Relaxed surfaces of Nd2O2Bi (P-3m1)

Miller indices refer to the conventional cell with roughly a = 4.0 Å, c = 7.7 Å. A slab's termination, or an adsorbate's site, needn't be the most stable one. Unless it was free, the lattice is the bulk crystal's, which may come from another functional.

A (01-12) slab (6 Bi, 12 Nd and 12 O atoms), relaxed in r2SCAN+rVV10 with the first 10 atoms held:
30
Lattice="3.9497 0 0 0 10.5419 0 0 0 30.0496" pbc="T T F"
Nd 1.975 7.086 12.965
O 0 8.288 13.439
Bi 0 4.439 13.724
O 0 0.591 14.009
Nd 1.975 1.793 14.482
Nd 0 9.305 15.567
O 1.975 10.507 16.041
Bi 1.975 6.659 16.326
O 1.975 2.811 16.611
Nd 0 4.013 17.085
Nd 1.975 2.484 8.221
Bi 0 10.437 8.24
O 0 3.635 8.383
O 0 6.858 8.946
Nd 1.975 7.928 9.258
Nd 0 5.018 10.24
O 1.975 6.117 10.88
Bi 1.975 2.452 11.39
O 1.975 8.969 11.407
Nd 0 10.138 11.837
Nd 1.975 0.961 18.213
O 0 2.13 18.642
Bi 0 8.646 18.659
O 0 4.981 19.17
Nd 1.975 6.081 19.809
Nd 0 3.171 20.791
O 1.975 4.241 21.104
O 1.975 7.463 21.667
Bi 1.975 0.661 21.81
Nd 0 8.614 21.829
